Relaxed structures from a DFT study of the etch step (*Ge)SiHF2 + HF(g) → *GeH + SiHF3(g) (HF breaking the last Si-Ge back bond) on Ge(111), with one H on each top Ge atom

They can include metastable forms, forms that only their symmetry keeps from distorting, and reference structures, such as a clean host or a free molecule. Many lattices were held, and may come from another functional. Learned potentials proposed many of the starting structures, and made any amorphous part.

A slab (3 F, 54 Ge, 19 H and 1 Si atoms), relaxed in r2SCAN+rVV10 with the first 27 atoms held:
77
Lattice="11.9997 0 0 -5.9999 10.3921 0 0 0 27.5" pbc="T T F"
H 0 0 6
H 4 0 6
H 8 0 6
H -2 3.464 6
H 2 3.464 6
H 6 3.464 6
H -4 6.928 6
H 0 6.928 6
H 4 6.928 6
Ge 0 0 7.541
Ge 4 0 7.541
Ge 8 0 7.541
Ge -2 3.464 7.541
Ge 2 3.464 7.541
Ge 6 3.464 7.541
Ge -4 6.928 7.541
Ge 0 6.928 7.541
Ge 4 6.928 7.541
Ge 0 2.309 8.358
Ge 4 2.309 8.358
Ge 8 2.309 8.358
Ge -2 5.773 8.358
Ge 2 5.773 8.358
Ge 6 5.773 8.358
Ge -4 9.237 8.358
Ge 0 9.237 8.358
Ge 4 9.237 8.358
Ge 0.003 2.31 10.793
Ge 4.002 2.313 10.793
Ge 8.001 2.313 10.793
Ge -1.995 5.773 10.794
Ge 2.003 5.781 10.799
Ge 6 5.774 10.794
Ge -3.994 9.237 10.789
Ge 0.009 9.238 10.797
Ge 3.999 9.237 10.797
Ge 2.005 1.152 11.604
Ge 6.003 1.157 11.609
Ge 10.003 1.156 11.608
Ge 0.007 4.619 11.613
Ge 4.001 4.62 11.615
Ge 8.003 4.621 11.61
Ge -1.993 8.083 11.605
Ge 2.005 8.084 11.643
Ge 6.006 8.084 11.602
Ge 2.008 1.153 14.043
Ge 6.012 1.157 14.049
Ge 10.008 1.156 14.049
Ge -1.991 8.086 14.046
Ge 6.011 8.085 14.041
Ge 0.011 4.618 14.056
Ge 4.005 4.615 14.059
Ge 8.009 4.621 14.052
Ge 2.01 8.088 14.097
Ge 4.011 0.002 14.831
Ge -1.99 3.464 14.835
Ge 2.007 3.454 14.841
Ge 6.011 3.464 14.839
Ge -3.989 6.931 14.831
Ge 0 6.925 14.848
Ge 4.025 6.925 14.835
Ge -5.991 10.391 14.831
Ge 8.011 0.014 14.856
H 4.011 0 16.382
H 8.012 0.06 16.402
H 2.008 3.414 16.387
H -1.99 3.462 16.386
H 6.016 3.461 16.39
H -3.991 6.935 16.382
H -0.049 6.917 16.398
H 4.096 6.924 16.376
H -5.988 10.384 16.383
F 2.074 5.634 17.876
F 2.028 8.19 17.913
Si 2.33 6.904 18.768
F 3.848 6.927 19.175
H 1.484 6.873 19.954

A slab (3 F, 54 Ge, 19 H and 1 Si atoms), relaxed in r2SCAN+rVV10 with the first 27 atoms held:
77
Lattice="11.9997 0 0 -5.9999 10.3921 0 0 0 27.5" pbc="T T F"
H 0 0 6
H 4 0 6
H 8 0 6
H -2 3.464 6
H 2 3.464 6
H 6 3.464 6
H -4 6.928 6
H 0 6.928 6
H 4 6.928 6
Ge 0 0 7.541
Ge 4 0 7.541
Ge 8 0 7.541
Ge -2 3.464 7.541
Ge 2 3.464 7.541
Ge 6 3.464 7.541
Ge -4 6.928 7.541
Ge 0 6.928 7.541
Ge 4 6.928 7.541
Ge 0 2.309 8.358
Ge 4 2.309 8.358
Ge 8 2.309 8.358
Ge -2 5.773 8.358
Ge 2 5.773 8.358
Ge 6 5.773 8.358
Ge -4 9.237 8.358
Ge 0 9.237 8.358
Ge 4 9.237 8.358
Ge 0.005 2.307 10.796
Ge 4 2.301 10.8
Ge 7.996 2.307 10.797
Ge -2 5.778 10.788
Ge 2.003 5.772 10.794
Ge 5.999 5.771 10.795
Ge -4.002 9.243 10.799
Ge 0.001 9.241 10.796
Ge 4.003 9.239 10.794
Ge 2.002 1.156 11.639
Ge 6.001 1.152 11.636
Ge 10.002 1.156 11.61
Ge -0.001 4.62 11.596
Ge 4.002 4.61 11.612
Ge 8.004 4.62 11.6
Ge -1.999 8.085 11.61
Ge 2.004 8.082 11.603
Ge 6.002 8.079 11.614
Ge -0.002 4.619 14.031
Ge 8.007 4.621 14.036
Ge 2 8.081 14.046
Ge 6 1.148 14.086
Ge 2.003 1.156 14.09
Ge 10.003 1.153 14.052
Ge 4.004 4.594 14.057
Ge -1.998 8.091 14.051
Ge 6.013 8.085 14.06
Ge -1.997 3.466 14.828
Ge 1.984 3.473 14.849
Ge 6.026 3.465 14.847
Ge -3.987 6.921 14.844
Ge 0 6.922 14.827
Ge 4.006 6.914 14.821
Ge 2.012 10.384 14.849
Ge 11.996 0 14.858
Ge -1.999 10.387 14.875
H -1.99 3.475 16.377
H 1.923 3.518 16.393
H 6.09 3.508 16.391
H -3.985 6.908 16.392
H 0.013 6.911 16.378
H -1.993 10.347 16.419
H 2.035 10.366 16.4
H 5.98 10.379 16.407
Si 4.002 6.818 17.192
F 4.007 2.513 17.622
H 4.026 3.441 17.684
F 4.034 5.272 17.663
F 5.336 7.453 17.784
H 2.858 7.425 17.906

A slab (3 F, 54 Ge, 19 H and 1 Si atoms), relaxed in r2SCAN+rVV10 with the first 27 atoms held:
77
Lattice="11.9997 0 0 -5.9999 10.3921 0 0 0 27.5" pbc="T T F"
H 0 0 6
H 4 0 6
H 8 0 6
H -2 3.464 6
H 2 3.464 6
H 6 3.464 6
H -4 6.928 6
H 0 6.928 6
H 4 6.928 6
Ge 0 0 7.541
Ge 4 0 7.541
Ge 8 0 7.541
Ge -2 3.464 7.541
Ge 2 3.464 7.541
Ge 6 3.464 7.541
Ge -4 6.928 7.541
Ge 0 6.928 7.541
Ge 4 6.928 7.541
Ge 0 2.309 8.358
Ge 4 2.309 8.358
Ge 8 2.309 8.358
Ge -2 5.773 8.358
Ge 2 5.773 8.358
Ge 6 5.773 8.358
Ge -4 9.237 8.358
Ge 0 9.237 8.358
Ge 4 9.237 8.358
Ge -0.011 2.309 10.794
Ge 3.991 2.318 10.796
Ge 8.001 2.31 10.795
Ge -2.001 5.78 10.79
Ge 1.999 5.773 10.799
Ge 5.992 5.775 10.799
Ge -4.005 9.241 10.793
Ge -0.006 9.236 10.793
Ge 3.994 9.24 10.797
Ge 1.993 1.158 11.604
Ge 5.994 1.157 11.595
Ge 9.996 1.152 11.631
Ge -0.005 4.619 11.607
Ge 3.997 4.622 11.642
Ge 8 4.623 11.603
Ge -2.007 8.087 11.613
Ge 1.996 8.083 11.615
Ge 5.996 8.086 11.614
Ge 6.002 1.133 14.033
Ge 1.988 1.156 14.041
Ge -0.007 4.624 14.046
Ge 8.016 4.638 14.044
Ge 9.999 1.155 14.079
Ge 3.98 4.618 14.099
Ge -2.006 8.087 14.054
Ge 2.001 8.084 14.06
Ge 5.989 8.083 14.059
Ge 3.991 0.008 14.83
Ge -2 3.47 14.848
Ge 6.021 3.453 14.782
Ge -0.002 6.93 14.838
Ge 7.997 0 14.858
Ge 1.972 3.452 14.856
Ge -4.004 6.938 14.855
Ge 3.995 6.927 14.887
Ge -5.995 10.39 14.855
H 0.05 0.012 16.4
H 4.004 0.014 16.38
H 7.955 0.015 16.403
H 1.926 3.426 16.399
H 6.11 3.406 16.352
H -2 3.486 16.397
H -3.983 6.925 16.401
H 0.002 6.922 16.389
H 4.903 4.032 17.173
Si 4.084 7.238 17.243
F 4.031 8.828 17.429
F 4.115 4.397 17.53
F 5.52 6.809 17.787
H 3.022 6.688 18.1

A slab (3 F, 54 Ge, 19 H and 1 Si atoms), relaxed in r2SCAN+rVV10 with the first 27 atoms held:
77
Lattice="11.9997 0 0 -5.9999 10.3921 0 0 0 27.5" pbc="T T F"
H 0 0 6
H 4 0 6
H 8 0 6
H -2 3.464 6
H 2 3.464 6
H 6 3.464 6
H -4 6.928 6
H 0 6.928 6
H 4 6.928 6
Ge 0 0 7.541
Ge 4 0 7.541
Ge 8 0 7.541
Ge -2 3.464 7.541
Ge 2 3.464 7.541
Ge 6 3.464 7.541
Ge -4 6.928 7.541
Ge 0 6.928 7.541
Ge 4 6.928 7.541
Ge 0 2.309 8.358
Ge 4 2.309 8.358
Ge 8 2.309 8.358
Ge -2 5.773 8.358
Ge 2 5.773 8.358
Ge 6 5.773 8.358
Ge -4 9.237 8.358
Ge 0 9.237 8.358
Ge 4 9.237 8.358
Ge 0.005 2.308 10.797
Ge 3.996 2.304 10.799
Ge 7.999 2.306 10.797
Ge -1.998 5.777 10.788
Ge 2 5.775 10.794
Ge 5.999 5.774 10.795
Ge -4 9.244 10.797
Ge 0 9.238 10.795
Ge 4.001 9.238 10.794
Ge 2.002 1.155 11.639
Ge 5.999 1.152 11.622
Ge 10.003 1.155 11.613
Ge 0 4.62 11.604
Ge 4 4.615 11.611
Ge 8.004 4.62 11.6
Ge -2 8.082 11.607
Ge 2.003 8.083 11.613
Ge 6.003 8.083 11.61
Ge 0.007 4.622 14.042
Ge 8.029 4.629 14.038
Ge -1.994 8.084 14.046
Ge 6.002 1.131 14.07
Ge 2.005 1.157 14.088
Ge 10.008 1.151 14.056
Ge 3.993 4.615 14.057
Ge 1.998 8.078 14.058
Ge 6.007 8.088 14.054
Ge -1.983 3.46 14.836
Ge 6.026 3.465 14.788
Ge -3.992 6.931 14.841
Ge -0.002 6.923 14.846
Ge 4.009 6.926 14.845
Ge 0.003 0 14.862
Ge 1.993 3.471 14.862
Ge -2 10.379 14.865
Ge 2.015 10.384 14.854
H -1.989 3.471 16.385
H 1.959 3.513 16.405
H 6.108 3.507 16.356
H -0.013 6.92 16.392
H 8.004 6.917 16.391
H -1.984 10.331 16.408
H 2.02 10.377 16.403
H 5.995 10.384 16.408
H 4.893 2.817 17.169
Si 4.011 6.878 17.215
F 4.116 2.435 17.519
F 2.518 6.693 17.738
H 4.837 5.82 17.838
F 4.519 8.279 17.778

A slab (3 F, 54 Ge, 19 H and 1 Si atoms), relaxed in r2SCAN+rVV10 with the first 27 atoms held:
77
Lattice="11.9997 0 0 -5.9999 10.3921 0 0 0 27.5" pbc="T T F"
H 0 0 6
H 4 0 6
H 8 0 6
H -2 3.464 6
H 2 3.464 6
H 6 3.464 6
H -4 6.928 6
H 0 6.928 6
H 4 6.928 6
Ge 0 0 7.541
Ge 4 0 7.541
Ge 8 0 7.541
Ge -2 3.464 7.541
Ge 2 3.464 7.541
Ge 6 3.464 7.541
Ge -4 6.928 7.541
Ge 0 6.928 7.541
Ge 4 6.928 7.541
Ge 0 2.309 8.358
Ge 4 2.309 8.358
Ge 8 2.309 8.358
Ge -2 5.773 8.358
Ge 2 5.773 8.358
Ge 6 5.773 8.358
Ge -4 9.237 8.358
Ge 0 9.237 8.358
Ge 4 9.237 8.358
Ge 0.002 2.309 10.795
Ge 4.001 2.307 10.796
Ge 8 2.308 10.795
Ge -1.999 5.775 10.792
Ge 2.002 5.771 10.795
Ge 6 5.771 10.796
Ge -3.998 9.241 10.796
Ge -0.001 9.239 10.794
Ge 4.002 9.239 10.794
Ge 2.003 1.156 11.62
Ge 6.003 1.153 11.617
Ge 10.002 1.154 11.614
Ge 0.001 4.618 11.609
Ge 4.003 4.614 11.619
Ge 8.004 4.618 11.607
Ge -1.999 8.083 11.614
Ge 2.002 8.082 11.603
Ge 6.003 8.081 11.611
Ge 0.001 4.613 14.048
Ge 8.006 4.615 14.046
Ge 1.992 8.081 14.043
Ge 10.004 1.15 14.057
Ge 2.004 1.155 14.064
Ge 6.002 1.15 14.06
Ge 4.002 4.597 14.066
Ge -2.001 8.088 14.057
Ge 6.012 8.087 14.056
Ge -1.996 3.46 14.838
Ge 6.02 3.458 14.846
Ge -3.994 6.919 14.844
Ge -0.003 6.921 14.834
Ge 4.003 6.922 14.819
Ge 2.006 10.386 14.845
Ge 0.005 0.002 14.852
Ge 4.003 0.002 14.856
Ge 1.992 3.461 14.859
H 0.01 0.001 16.399
H 6.066 3.45 16.391
H -1.993 3.465 16.388
H 1.977 3.473 16.405
H 0.005 6.921 16.385
H 7.999 6.915 16.394
H -1.991 10.388 16.404
H 2.012 10.369 16.396
Si 3.926 6.921 17.184
F 4.866 5.739 17.764
H 2.601 6.715 17.807
F 4.54 8.263 17.777
F 4.043 3.182 18.109
H 4.429 4.027 18.062
